Relaxed structures from a DFT study of Ti substituting for Al at the Σ5 (310)[001] symmetric tilt grain boundary in CsCl-type RhAl

They can include metastable forms and reference structures, such as a clean host or a free molecule. Learned potentials proposed many of the starting structures, and made any amorphous part.

A slab (Al77Rh78Ti), relaxed in r2SCAN with the first 24 atoms held:
156
Lattice="8.9356 0 0 0 9.419 0 0 0 38.47" pbc="T T F"
Al 1.491 3.22 15.878
Al 4.47 3.22 15.878
Al 7.448 3.22 15.878
Rh 0.002 1.298 16.538
Rh 2.98 1.298 16.538
Rh 5.959 1.298 16.538
Al 1.491 6.065 16.52
Al 4.47 6.065 16.52
Al 7.448 6.065 16.52
Rh 0.002 4.334 17.822
Rh 2.98 4.334 17.822
Rh 5.959 4.334 17.822
Al 1.491 8.882 17.813
Al 4.47 8.882 17.813
Al 7.448 8.882 17.813
Rh 0.002 1.294 19.109
Rh 2.98 1.294 19.109
Rh 5.959 1.294 19.109
Al 1.491 6.041 19.126
Al 4.47 6.041 19.126
Al 7.448 6.041 19.126
Al 1.491 3.213 19.758
Al 4.47 3.213 19.758
Al 7.448 3.213 19.758
Al 1.492 3.184 6.507
Al 4.47 3.184 6.508
Al 7.449 3.185 6.508
Rh 0.002 1.375 7.343
Rh 2.981 1.375 7.343
Rh 5.959 1.375 7.343
Al 1.491 8.889 8.114
Al 4.47 8.889 8.114
Al 7.448 8.889 8.114
Rh 0.003 4.237 8.2
Rh 2.981 4.237 8.2
Rh 5.96 4.237 8.2
Al 1.491 2.373 9.123
Al 4.47 2.373 9.123
Al 7.448 2.373 9.123
Rh 0.001 7.11 9.135
Rh 2.979 7.11 9.135
Rh 5.958 7.11 9.135
Al 1.491 5.227 9.983
Al 4.47 5.227 9.983
Al 7.448 5.227 9.983
Rh 0.002 0.483 10.089
Rh 2.98 0.483 10.089
Rh 5.959 0.483 10.089
Al 1.491 7.981 10.947
Al 4.469 7.981 10.947
Al 7.448 7.982 10.947
Rh 0.002 3.311 11.011
Rh 2.981 3.311 11.011
Rh 5.959 3.311 11.011
Al 1.491 1.413 11.94
Al 4.469 1.413 11.94
Al 7.448 1.413 11.94
Rh 0.002 6.096 11.978
Rh 2.98 6.096 11.978
Rh 5.959 6.096 11.978
Al 1.491 4.204 12.873
Al 4.469 4.203 12.873
Al 7.448 4.204 12.873
Rh 0.002 8.922 12.862
Rh 2.98 8.922 12.862
Rh 5.959 8.922 12.862
Rh 0.002 2.344 13.82
Rh 2.98 2.344 13.82
Rh 5.959 2.344 13.821
Al 1.491 7.048 13.834
Al 4.469 7.048 13.834
Al 7.448 7.048 13.834
Al 1.491 0.436 14.751
Al 4.469 0.436 14.751
Al 7.448 0.436 14.751
Rh 0.001 5.091 14.783
Rh 2.98 5.091 14.783
Rh 5.959 5.091 14.783
Rh 0.002 7.951 15.736
Rh 2.98 7.951 15.736
Rh 5.959 7.951 15.736
Rh 0.001 7.934 19.903
Rh 2.98 7.934 19.903
Rh 5.958 7.934 19.902
Al 1.491 0.421 20.873
Al 4.469 0.421 20.873
Al 7.449 0.421 20.873
Rh 0.002 5.079 20.887
Rh 2.98 5.079 20.887
Rh 5.959 5.08 20.887
Rh 0.002 2.323 21.838
Rh 2.979 2.323 21.838
Rh 5.959 2.324 21.837
Al 1.491 7.028 21.796
Al 4.469 7.028 21.795
Al 7.449 7.028 21.795
Al 1.491 4.176 22.774
Al 4.469 4.175 22.771
Al 7.449 4.175 22.772
Rh 0.003 8.911 22.781
Rh 2.979 8.911 22.781
Rh 5.959 8.91 22.778
Al 1.491 1.393 23.692
Al 4.47 1.391 23.69
Al 7.448 1.391 23.69
Rh 0.002 6.086 23.701
Rh 2.981 6.086 23.701
Rh 5.959 6.084 23.7
Al 4.473 7.98 24.643
Al 7.446 7.98 24.642
Rh 0.001 3.262 24.665
Rh 2.982 3.262 24.665
Rh 5.959 3.263 24.662
Al 1.491 7.977 24.65
Rh 0.003 0.46 25.597
Rh 2.98 0.46 25.597
Rh 5.959 0.455 25.595
Al 1.491 5.157 25.603
Al 4.468 5.155 25.601
Al 7.45 5.155 25.602
Rh 2.99 7.058 26.519
Rh 5.959 7.052 26.521
Rh 8.928 7.059 26.52
Al 1.492 2.329 26.58
Al 4.476 2.322 26.572
Al 7.442 2.322 26.572
Rh 0 4.197 27.463
Rh 2.984 4.197 27.462
Rh 5.96 4.205 27.453
Al 1.491 8.969 27.489
Al 4.469 8.969 27.486
Al 7.45 8.969 27.486
Al 4.474 6.11 28.422
Al 7.444 6.11 28.422
Rh 2.986 1.449 28.516
Rh 5.96 1.448 28.509
Rh 8.933 1.448 28.516
Ti 1.492 6.087 28.482
Rh -0.001 8.026 29.305
Rh 2.984 8.027 29.305
Rh 5.96 8.033 29.286
Al 1.492 3.314 29.51
Al 4.484 3.329 29.486
Al 7.435 3.33 29.486
Rh 2.989 5.212 30.248
Rh 5.959 5.234 30.204
Rh 8.929 5.212 30.249
Al 1.492 0.426 30.357
Al 4.481 0.441 30.36
Al 7.438 0.441 30.36
Al 4.485 6.984 31.243
Al 7.433 6.984 31.243
Al 1.491 6.974 31.277
Rh 2.988 8.796 31.997
Rh 5.96 8.801 32.002
Rh 8.931 8.796 31.998

A slab (Al77Rh78Ti), relaxed in r2SCAN with the first 24 atoms held:
156
Lattice="8.9356 0 0 0 9.419 0 0 0 38.47" pbc="T T F"
Al 1.491 3.22 15.878
Al 4.47 3.22 15.878
Al 7.448 3.22 15.878
Rh 0.002 1.298 16.538
Rh 2.98 1.298 16.538
Rh 5.959 1.298 16.538
Al 1.491 6.065 16.52
Al 4.47 6.065 16.52
Al 7.448 6.065 16.52
Rh 0.002 4.334 17.822
Rh 2.98 4.334 17.822
Rh 5.959 4.334 17.822
Al 1.491 8.882 17.813
Al 4.47 8.882 17.813
Al 7.448 8.882 17.813
Rh 0.002 1.294 19.109
Rh 2.98 1.294 19.109
Rh 5.959 1.294 19.109
Al 1.491 6.041 19.126
Al 4.47 6.041 19.126
Al 7.448 6.041 19.126
Al 1.491 3.213 19.758
Al 4.47 3.213 19.758
Al 7.448 3.213 19.758
Al 1.492 3.185 6.507
Al 4.47 3.185 6.507
Al 7.449 3.185 6.507
Rh 0.002 1.375 7.343
Rh 2.98 1.375 7.343
Rh 5.959 1.375 7.342
Al 1.491 8.89 8.114
Al 4.469 8.89 8.114
Al 7.448 8.89 8.114
Rh 0.002 4.238 8.2
Rh 2.981 4.238 8.2
Rh 5.96 4.238 8.2
Al 1.491 2.374 9.122
Al 4.47 2.374 9.122
Al 7.448 2.374 9.122
Rh 0.001 7.11 9.134
Rh 2.979 7.11 9.134
Rh 5.958 7.11 9.134
Al 1.491 5.228 9.983
Al 4.469 5.228 9.983
Al 7.448 5.228 9.983
Rh 0.001 0.484 10.09
Rh 2.98 0.484 10.09
Rh 5.958 0.484 10.09
Al 1.491 7.982 10.946
Al 4.469 7.982 10.946
Al 7.448 7.982 10.946
Rh 0.002 3.311 11.011
Rh 2.981 3.311 11.011
Rh 5.959 3.311 11.011
Al 1.491 1.413 11.94
Al 4.469 1.413 11.94
Al 7.448 1.413 11.94
Rh 0.002 6.096 11.978
Rh 2.98 6.096 11.978
Rh 5.959 6.096 11.978
Al 1.491 4.204 12.873
Al 4.469 4.204 12.873
Al 7.448 4.204 12.873
Rh 0.001 8.922 12.862
Rh 2.98 8.922 12.862
Rh 5.958 8.922 12.862
Rh 0.001 2.344 13.82
Rh 2.98 2.344 13.82
Rh 5.958 2.344 13.82
Al 1.491 7.048 13.834
Al 4.469 7.048 13.834
Al 7.448 7.048 13.834
Al 1.491 0.436 14.751
Al 4.469 0.436 14.751
Al 7.448 0.436 14.751
Rh 0.002 5.091 14.783
Rh 2.98 5.09 14.783
Rh 5.959 5.09 14.783
Rh 0.002 7.951 15.736
Rh 2.981 7.951 15.737
Rh 5.959 7.951 15.736
Rh 0.001 7.935 19.904
Rh 2.979 7.935 19.904
Rh 5.958 7.935 19.904
Al 1.491 0.421 20.874
Al 4.469 0.421 20.874
Al 7.448 0.421 20.874
Rh 0.001 5.08 20.887
Rh 2.98 5.08 20.887
Rh 5.958 5.08 20.887
Rh 0.001 2.323 21.837
Rh 2.98 2.323 21.837
Rh 5.958 2.324 21.838
Al 1.491 7.029 21.795
Al 4.469 7.029 21.796
Al 7.448 7.029 21.796
Al 1.491 4.176 22.771
Al 4.469 4.176 22.771
Al 7.449 4.176 22.771
Rh 0.002 8.909 22.782
Rh 2.98 8.909 22.782
Rh 5.959 8.911 22.782
Al 1.491 1.391 23.689
Al 4.469 1.391 23.69
Al 7.448 1.391 23.69
Rh 0.003 6.087 23.701
Rh 2.979 6.087 23.701
Rh 5.959 6.086 23.698
Rh 0.002 3.264 24.66
Rh 2.98 3.264 24.66
Rh 5.959 3.263 24.661
Al 1.491 7.978 24.654
Al 4.469 7.977 24.651
Al 7.449 7.977 24.651
Rh 0.001 0.459 25.595
Rh 2.98 0.459 25.595
Rh 5.958 0.459 25.596
Al 1.491 5.156 25.599
Al 4.468 5.155 25.596
Al 7.449 5.155 25.596
Rh 5.958 7.048 26.52
Rh 0.002 7.054 26.532
Rh 2.979 7.053 26.532
Al 1.491 2.329 26.574
Al 4.468 2.331 26.569
Al 7.449 2.331 26.568
Rh 0.002 4.205 27.448
Rh 2.98 4.205 27.448
Rh 5.958 4.201 27.449
Al 1.491 8.98 27.495
Al 4.465 8.971 27.483
Al 7.452 8.971 27.483
Al 1.49 6.106 28.424
Al 4.472 6.093 28.408
Al 7.445 6.093 28.408
Rh 2.985 1.447 28.505
Rh 5.959 1.449 28.5
Rh 8.934 1.446 28.505
Rh 0.007 8.031 29.31
Rh 2.975 8.031 29.31
Rh 5.959 8.014 29.269
Al 1.491 3.333 29.465
Al 4.458 3.317 29.483
Al 7.459 3.317 29.482
Rh 2.984 5.223 30.197
Rh 5.958 5.195 30.185
Rh 8.932 5.223 30.198
Al 4.489 0.437 30.346
Al 7.428 0.438 30.347
Ti 1.491 0.369 30.494
Al 4.497 6.938 31.204
Al 7.42 6.938 31.204
Al 1.49 6.923 31.272
Rh 3.011 8.763 32.029
Rh 5.959 8.77 31.984
Rh 8.906 8.764 32.03
